Relaxed surfaces of LaPt2Al2 (P4/nmm)

Miller indices refer to the conventional cell with roughly a = 4.3 Å, c = 10.1 Å. A slab's termination, or an adsorbate's site, needn't be the most stable one. Unless it was free, the lattice is the bulk crystal's, which may come from another functional.

A (112) slab (12 Al, 6 La and 12 Pt atoms), relaxed in r2SCAN:
30
Lattice="6.1671 0 0 0 11.9663 0 0 0 22.2555" pbc="T T F"
Al 0 10.609 7.828
Pt 0 4.741 8.3
La 3.084 5.989 8.505
Al 1.437 2.726 8.628
Al 4.731 2.726 8.628
Pt 1.597 8.909 8.558
Pt 4.571 8.909 8.558
La 3.084 11.692 8.597
Pt 0 0.772 9.063
Al 0 7.087 9.109
Pt 3.084 3.174 10.428
Al 3.084 9.074 10.531
Al 1.504 1.216 11.128
Al 4.663 1.216 11.128
Pt 1.541 7.199 11.128
Pt 4.626 7.199 11.128
La 0 10.09 11.064
La 0 4.308 11.192
Al 3.084 5.323 11.724
Pt 3.084 11.223 11.827
Al 0 7.31 13.147
Pt 0 1.659 13.192
Al 1.437 11.671 13.628
Al 4.731 11.671 13.628
La 3.084 2.705 13.659
Pt 1.597 5.488 13.698
Pt 4.571 5.488 13.698
La 3.084 8.409 13.751
Pt 0 9.656 13.955
Al 0 3.789 14.427

A (112) slab with O added as an adsorbate (12 Al, 6 La, 1 O and 12 Pt atoms), relaxed in r2SCAN with the first 18 atoms held:
31
Lattice="6.1671 0 0 0 11.9663 0 0 0 22.2555" pbc="T T F"
Al 0 10.609 6.578
Pt 0 4.741 7.05
La 3.084 5.989 7.255
Pt 1.597 8.909 7.308
Pt 4.571 8.909 7.308
La 3.084 11.692 7.347
Al 1.437 2.726 7.378
Al 4.731 2.726 7.378
Pt 0 0.772 7.813
Al 0 7.087 7.859
Pt 3.084 3.174 9.178
Al 3.084 9.074 9.281
La 0 10.09 9.814
Al 1.504 1.216 9.878
Al 4.663 1.216 9.878
La 0 4.308 9.942
Pt 1.541 7.199 9.878
Pt 4.626 7.199 9.878
Pt 3.084 11.238 10.417
Al 3.084 5.308 10.509
Pt 0 1.575 11.912
Al 0 7.364 11.892
Pt 1.531 5.459 12.426
Pt 4.636 5.46 12.426
La 3.083 2.595 12.544
La 3.084 8.291 12.549
Al 1.583 11.675 12.512
Al 4.585 11.675 12.512
Pt 0 9.746 12.641
Al 0 3.676 13.175
O 3.084 0.262 13.351

A (112) slab with O added as an adsorbate (12 Al, 6 La, 1 O and 12 Pt atoms), relaxed in r2SCAN with the first 18 atoms held:
31
Lattice="6.1671 0 0 0 11.9663 0 0 0 22.2555" pbc="T T F"
Al 0 10.609 6.578
Pt 0 4.741 7.05
La 3.084 5.989 7.255
Pt 1.597 8.909 7.308
Pt 4.571 8.909 7.308
La 3.084 11.692 7.347
Al 1.437 2.726 7.378
Al 4.731 2.726 7.378
Pt 0 0.772 7.813
Al 0 7.087 7.859
Pt 3.084 3.174 9.178
Al 3.084 9.074 9.281
La 0 10.09 9.814
Al 1.504 1.216 9.878
Al 4.663 1.216 9.878
La 0 4.308 9.942
Pt 1.541 7.199 9.878
Pt 4.626 7.199 9.878
Pt 3.083 11.257 10.357
Al 3.084 5.332 10.491
Al 0 7.24 11.9
Pt 0 1.548 11.957
La 3.084 2.676 12.407
Pt 1.6 5.424 12.462
Pt 4.568 5.424 12.462
Al 1.495 11.595 12.478
Al 4.672 11.595 12.478
La 3.083 8.646 12.561
Pt 0 9.597 12.611
Al 0 3.69 13.157
O 3.083 11.24 13.243
